Relaxed point defects in SiNF (Pca21)

Each is one defect in a periodic cell, named by the atoms that it adds and removes. Nearby atoms may have rearranged, and its site needn't be the most stable one. Unless it was free, the lattice is the bulk crystal's, which may come from another functional.

One interstitial Na atom (F32N32NaSi32, charge -1), loosely relaxed in r2SCAN+rVV10:
97
Lattice="-11.2271 0 0 -5.6136 9.8202 0 -5.6136 0 -9.8561" pbc="T T T"
N -18.987 4.941 -9.352
N -10.506 0.044 -9.315
N -13.353 4.795 -9.339
N -10.554 5.034 -9.325
N -16.135 5.136 -9.342
N -18.918 9.601 -9.334
N -13.313 9.591 -9.324
N -21.76 9.761 -9.315
F -14.611 1.944 -8.669
F -11.76 2.774 -8.716
F -17.444 2.955 -8.685
F -14.56 7.15 -8.658
F -11.829 7.479 -8.714
F -8.927 2.051 -8.597
Si -17.538 4.567 -8.557
F -17.388 7.596 -8.619
Si -14.684 0.331 -8.486
Si -9.034 0.462 -8.505
Si -11.905 4.345 -8.484
Si -9.133 5.52 -8.502
Si -14.652 5.567 -8.537
F -9.068 7.112 -8.542
Si -11.883 9.061 -8.493
Si -17.468 9.193 -8.505
Na -15.861 2.894 -7.217
N -9.164 0.009 -6.857
N -17.587 4.877 -6.866
N -9.21 5.009 -6.87
N -14.797 5.097 -6.915
N -17.583 9.625 -6.854
N -20.399 9.7 -6.867
N -12.054 4.784 -6.843
N -11.996 9.385 -6.845
F -13.175 2.655 -6.531
F -10.639 2.076 -6.167
F -7.847 2.794 -6.187
F -16.302 7.183 -6.243
Si -10.614 0.486 -6.055
Si -5.102 0.613 -6.08
Si -7.834 4.382 -6.067
Si -10.699 5.43 -6.052
Si -16.225 5.607 -6.062
F -10.715 7.022 -6.125
F -7.783 7.522 -6.084
Si -13.599 4.143 -5.996
F -13.666 7.51 -6.038
Si -19.045 9.127 -6.046
Si -13.45 9.092 -6.037
F -14.957 3.297 -5.371
N -10.504 0.069 -4.391
N -13.308 4.815 -4.389
N -7.714 4.805 -4.413
N -10.518 4.989 -4.399
N -16.168 5.268 -4.382
N -18.924 9.606 -4.401
N -13.315 9.616 -4.398
N -10.499 9.816 -4.381
F -6.028 2.868 -3.776
F -8.923 2.074 -3.663
F -11.781 2.757 -3.66
F -8.99 7.044 -3.669
F -17.359 7.625 -3.662
F -11.808 7.567 -3.672
Si -3.449 0.415 -3.573
Si -9.036 0.483 -3.581
Si -11.881 4.349 -3.588
Si -6.227 4.439 -3.617
Si -14.652 5.519 -3.586
Si -9.072 5.455 -3.605
F -14.498 7.106 -3.577
Si -17.47 9.213 -3.586
Si -11.845 9.165 -3.597
F -3.232 1.982 -3.454
N -14.817 5.002 -1.951
N -9.185 4.999 -1.951
N -9.171 0.025 -1.925
N -11.992 4.805 -1.927
N -6.384 4.807 -1.945
N -17.597 9.646 -1.933
N -11.981 9.611 -1.934
N -9.181 9.75 -1.916
F -5.064 2.034 -1.262
F -10.681 7.082 -1.287
F -7.901 2.75 -1.224
Si -10.628 5.496 -1.158
F -5.069 7.056 -1.232
F -7.823 7.549 -1.219
F -13.513 7.572 -1.18
Si -5.003 0.447 -1.126
Si -10.628 0.451 -1.095
F -10.701 2.046 -1.149
F -2.288 2.794 -1.107
Si -7.83 4.338 -1.134
Si -13.462 4.382 -1.124
Si -5.034 5.465 -1.125
Si -7.808 9.145 -1.116
Si -13.426 9.166 -1.125

One interstitial Na atom (F32N32NaSi32, atomic moments summing to 0.5 μB), loosely relaxed in r2SCAN+rVV10:
97
Lattice="-11.2271 0 0 -5.6136 9.8202 0 -5.6136 0 -9.8561" pbc="T T T"
N -18.996 4.939 -9.359
N -10.499 0.055 -9.309
N -13.358 4.782 -9.346
N -10.564 5.042 -9.33
N -16.143 5.116 -9.349
N -18.909 9.6 -9.322
N -13.309 9.609 -9.316
N -21.75 9.785 -9.311
F -11.754 2.766 -8.722
F -17.472 2.942 -8.661
F -14.623 1.97 -8.65
F -8.931 2.072 -8.59
Si -17.55 4.567 -8.564
F -14.567 7.128 -8.644
F -11.824 7.514 -8.639
F -17.375 7.603 -8.594
Si -14.666 0.359 -8.515
Si -9.034 0.487 -8.502
Si -11.909 4.338 -8.493
Si -14.659 5.541 -8.539
Si -9.141 5.521 -8.509
F -9.07 7.116 -8.54
Si -11.879 9.096 -8.509
Si -17.449 9.195 -8.497
Na -15.944 2.823 -7.199
N -9.155 0.032 -6.851
N -17.596 4.887 -6.875
N -9.219 5.007 -6.874
N -14.812 5.055 -6.916
N -20.381 9.775 -6.859
N -12.066 4.772 -6.85
N -11.986 9.497 -6.848
N -17.57 9.656 -6.85
F -13.149 2.619 -6.537
F -10.614 2.106 -6.151
F -7.793 2.792 -6.198
F -16.277 7.177 -6.22
Si -7.84 4.388 -6.073
Si -10.714 5.422 -6.058
Si -16.229 5.595 -6.065
F -10.729 7.022 -6.14
F -13.576 7.548 -6.089
F -7.823 7.575 -6.12
Si -5.021 0.374 -6.033
Si -10.602 0.521 -6.043
Si -13.604 4.1 -6.011
Si -13.455 9.131 -6.024
Si -19.006 9.167 -6.03
F -14.98 3.185 -5.423
N -4.873 0.023 -4.357
N -10.497 0.081 -4.385
N -13.331 4.745 -4.398
N -7.725 4.802 -4.419
N -10.534 4.993 -4.404
N -16.169 5.224 -4.394
N -18.914 9.636 -4.391
N -13.308 9.632 -4.386
F -6.055 2.842 -3.816
F -8.917 2.093 -3.669
F -11.758 2.73 -3.655
F -8.996 7.047 -3.683
F -17.367 7.629 -3.685
F -11.776 7.589 -3.691
Si -9.036 0.509 -3.57
Si -11.886 4.322 -3.594
Si -6.241 4.418 -3.625
Si -14.657 5.483 -3.598
Si -9.084 5.455 -3.61
F -14.476 7.069 -3.628
Si -17.455 9.214 -3.576
Si -11.858 9.172 -3.568
Si -3.415 0.452 -3.536
F -3.241 2.017 -3.426
N -6.389 4.783 -1.955
N -14.824 4.998 -1.955
N -9.192 4.998 -1.958
N -9.166 0.044 -1.917
N -12.002 4.797 -1.938
N -17.595 9.641 -1.923
N -11.979 9.62 -1.921
N -9.179 9.761 -1.905
F -5.069 2.046 -1.268
F -10.7 7.076 -1.283
F -7.918 2.737 -1.225
Si -10.638 5.486 -1.164
F -5.094 7.05 -1.239
F -13.522 7.58 -1.194
F -7.833 7.551 -1.202
Si -10.63 0.472 -1.102
Si -5.002 0.464 -1.114
F -10.714 2.061 -1.14
F -2.292 2.787 -1.105
Si -7.84 4.327 -1.141
Si -13.469 4.376 -1.13
Si -5.044 5.457 -1.135
Si -7.809 9.142 -1.107
Si -13.429 9.167 -1.119

One interstitial Na atom (F80N80NaSi80, charge +1), relaxed in r2SCAN+rVV10:
241
Lattice="0 14.7302 -4.9281 0 -4.9101 -14.7842 -11.2271 -9.8202 -4.9281" pbc="T T T"
N -10.509 0.015 -24.099
F -8.841 1.962 -23.456
N -9.159 0.018 -21.621
F -7.812 2.857 -21.009
F -10.794 -7.557 -20.872
F -10.692 -2.754 -20.922
F -7.869 -2.222 -20.902
Si -10.652 -9.14 -20.819
Si -10.612 -4.343 -20.828
Si -7.8 -0.634 -20.801
Si -10.614 0.523 -20.822
Si -4.977 5.605 -20.793
N -10.495 -9.644 -19.18
N -7.683 -4.998 -19.171
N -10.489 -4.79 -19.174
N -7.685 -0.146 -19.167
N -10.496 0.106 -19.165
N -4.881 0.093 -19.171
N -2.083 4.812 -19.171
N -4.88 5.088 -19.163
F -8.95 -7.601 -18.463
F -8.966 -2.74 -18.46
F -8.929 2.139 -18.498
F -3.351 2.146 -18.475
F -6.12 2.793 -18.483
Si -9.06 -9.184 -18.351
F -6.143 -7.03 -18.448
Si -6.227 -5.437 -18.356
Si -9.038 -4.328 -18.36
F -6.144 -2.173 -18.449
Si -6.225 -0.585 -18.35
Si -9.033 0.556 -18.364
Si -3.425 0.559 -18.364
Si -6.222 4.377 -18.364
F -3.323 7.093 -18.429
F -0.581 7.613 -18.434
Si -3.417 5.505 -18.344
Si -0.653 9.2 -18.349
N -9.16 -9.652 -16.709
N -6.359 -9.719 -16.686
N -6.345 -4.994 -16.704
N -9.149 -4.774 -16.706
N -3.536 -4.784 -16.706
N -6.345 -0.122 -16.705
N -0.729 -0.071 -16.707
N -9.152 0.121 -16.709
N -3.537 0.116 -16.709
N -6.345 4.801 -16.704
N -0.735 4.803 -16.714
N -3.541 5.042 -16.697
N -0.742 9.674 -16.703
F -10.646 -12.62 -16.033
F -10.704 -7.64 -15.983
F -7.879 -7.037 -15.989
F -10.715 -2.752 -15.996
F -5.062 -2.737 -15.992
F -7.893 -2.154 -16.002
F -2.233 -2.143 -16.012
F -10.691 2.158 -15.996
F -5.082 2.151 -16.004
F -7.891 2.752 -16.023
F -2.29 2.761 -16.01
F -2.304 7.665 -15.966
Si -7.79 -10.288 -15.9
Si -10.62 -9.228 -15.888
F -5.005 -7.534 -15.932
Si -2.197 -5.479 -15.896
Si -7.799 -5.447 -15.892
Si -10.608 -4.337 -15.894
Si -4.991 -4.325 -15.891
Si -7.805 -0.567 -15.898
Si -2.181 -0.555 -15.903
Si -10.609 0.57 -15.897
Si -4.994 0.563 -15.899
Si -7.805 4.338 -15.909
Si -2.188 4.346 -15.904
Si -5 5.478 -15.885
F -5.095 7.066 -15.945
Si -2.205 9.252 -15.886
N -7.687 -9.905 -14.235
N -10.491 -9.683 -14.24
N -7.687 -5.005 -14.238
N -2.081 -5.037 -14.241
N -10.496 -4.787 -14.241
N -4.883 -4.774 -14.237
N -7.686 -0.121 -14.245
N -2.066 -0.117 -14.246
N -10.497 0.117 -14.245
N -4.876 0.114 -14.247
N -7.684 4.753 -14.244
N -2.062 4.781 -14.249
N -4.882 5 -14.233
N -2.076 9.71 -14.237
F -6.138 2.696 -13.567
F -8.952 -7.643 -13.511
F -6.147 -7.038 -13.5
F -3.313 -2.751 -13.538
F -8.967 -2.739 -13.542
F -6.142 -2.156 -13.536
F -0.464 -2.128 -13.547
F -8.95 2.145 -13.533
F -3.332 2.147 -13.525
F -0.526 2.752 -13.513
Si -6.23 4.28 -13.458
F -3.346 7.023 -13.48
F -0.547 7.665 -13.524
Si -9.038 -9.231 -13.423
Si -6.233 -5.449 -13.422
Si -9.039 -4.326 -13.432
Si -3.422 -4.337 -13.431
Si -6.227 -0.568 -13.438
Si -0.603 -0.544 -13.438
Si -9.038 0.554 -13.437
Si -3.419 0.557 -13.435
Si -0.603 4.34 -13.437
Si -3.414 5.435 -13.434
Si -0.622 9.252 -13.424
N -9.152 -9.692 -11.774
N -6.351 -4.994 -11.768
N -9.157 -4.764 -11.776
N -3.541 -4.781 -11.777
N -6.345 -0.119 -11.785
N -0.724 -0.106 -11.782
N -9.159 0.104 -11.785
N -3.532 0.104 -11.783
N -6.354 4.658 -11.774
N -0.719 4.783 -11.781
N -3.51 4.92 -11.793
N -9.131 4.953 -11.762
N -0.735 9.708 -11.774
F -10.726 -2.733 -11.101
F -5.067 -2.723 -11.081
F -7.879 -2.154 -11.079
F -2.244 -2.157 -11.077
F -5.072 2.138 -11.062
F -10.685 2.151 -11.062
F -7.904 2.59 -11.088
F -2.22 2.695 -11.059
F -5.14 6.878 -11.051
F -2.336 7.713 -11.06
Si -10.608 -9.252 -10.958
F -10.695 -7.664 -11.037
F -7.894 -7.019 -11.012
Si -7.809 -5.43 -10.951
Si -10.623 -4.318 -10.981
Si -4.995 -4.311 -10.973
Si -7.803 -0.567 -10.975
Si -2.178 -0.569 -10.973
Si -4.989 0.542 -10.974
Si -10.612 0.559 -10.974
Si -7.817 4.167 -10.989
Si -2.147 4.281 -10.967
Si -4.959 5.266 -10.989
Si -2.202 9.297 -10.964
Na -6.981 6.823 -9.841
N -10.49 -9.722 -9.308
N -7.698 -4.948 -9.299
N -10.499 -4.736 -9.321
N -4.876 -4.74 -9.316
N -7.685 -0.109 -9.323
N -2.065 -0.121 -9.319
N -10.498 0.114 -9.32
N -4.872 0.1 -9.321
N -7.681 4.621 -9.32
N -2.072 4.745 -9.318
N -4.9 4.914 -9.309
N -2.081 9.75 -9.311
F -8.981 -2.638 -8.691
F -3.394 6.994 -8.656
F -8.93 -7.717 -8.568
F -3.314 -2.716 -8.625
F -6.157 -2.147 -8.595
F -0.506 -2.145 -8.61
F -8.96 2.148 -8.602
F -3.341 2.145 -8.613
F -6.132 2.597 -8.566
F -0.506 2.745 -8.584
F -0.574 7.681 -8.618
F -0.534 12.566 -8.605
Si -9.029 -9.303 -8.497
F -6.147 -6.968 -8.515
Si -6.232 -5.377 -8.493
Si -3.41 -4.302 -8.514
Si -9.057 -4.221 -8.536
Si -6.23 -0.556 -8.506
Si -0.607 -0.559 -8.504
Si -9.041 0.554 -8.511
Si -3.417 0.554 -8.511
Si -6.215 4.177 -8.477
Si -0.604 4.332 -8.499
Si -9.058 5.275 -8.494
Si -3.426 5.411 -8.509
F -5.959 7.925 -8.461
Si -0.626 9.269 -8.507
Si -3.385 10.498 -8.492
N -3.533 -4.719 -6.853
N -9.172 -4.558 -6.857
N -6.343 -0.091 -6.856
N -0.726 -0.11 -6.851
N -9.154 0.119 -6.855
N -3.533 0.122 -6.854
N -6.349 4.717 -6.858
N -0.736 4.791 -6.852
N -3.543 4.991 -6.853
N -0.743 9.714 -6.853
N -6.327 -4.862 -6.845
N -3.546 10.024 -6.848
F -7.997 -6.796 -6.31
F -5.02 -2.599 -6.18
F -5.122 7.012 -6.158
F -2.341 7.71 -6.174
F -10.639 -7.73 -6.111
Si -7.814 -5.205 -6.075
Si -4.958 -4.183 -6.057
F -7.869 -2.127 -6.132
F -2.262 -2.145 -6.139
F -5.061 2.166 -6.136
F -2.26 2.742 -6.134
F -2.267 12.572 -6.121
Si -10.605 -9.32 -6.035
Si -2.184 -0.555 -6.042
Si -7.796 -0.534 -6.04
Si -4.986 0.576 -6.043
Si -2.184 4.329 -6.035
Si -5.003 5.43 -6.043
Si -2.212 9.293 -6.045
N -7.684 -4.944 -4.382
N -4.862 -4.585 -4.394
N -2.069 -0.106 -4.389
N -4.874 0.136 -4.388
N -2.071 4.792 -4.387
F -3.325 2.165 -3.672
F -0.488 2.793 -3.652
F -0.55 7.675 -3.682
F -3.258 -2.647 -3.641
Si -0.621 -0.577 -3.581
Si -3.416 0.578 -3.575
Si -0.604 4.379 -3.573
Si -0.625 9.264 -3.583
Si -6.195 -5.208 -3.547
N -0.735 -0.136 -1.925
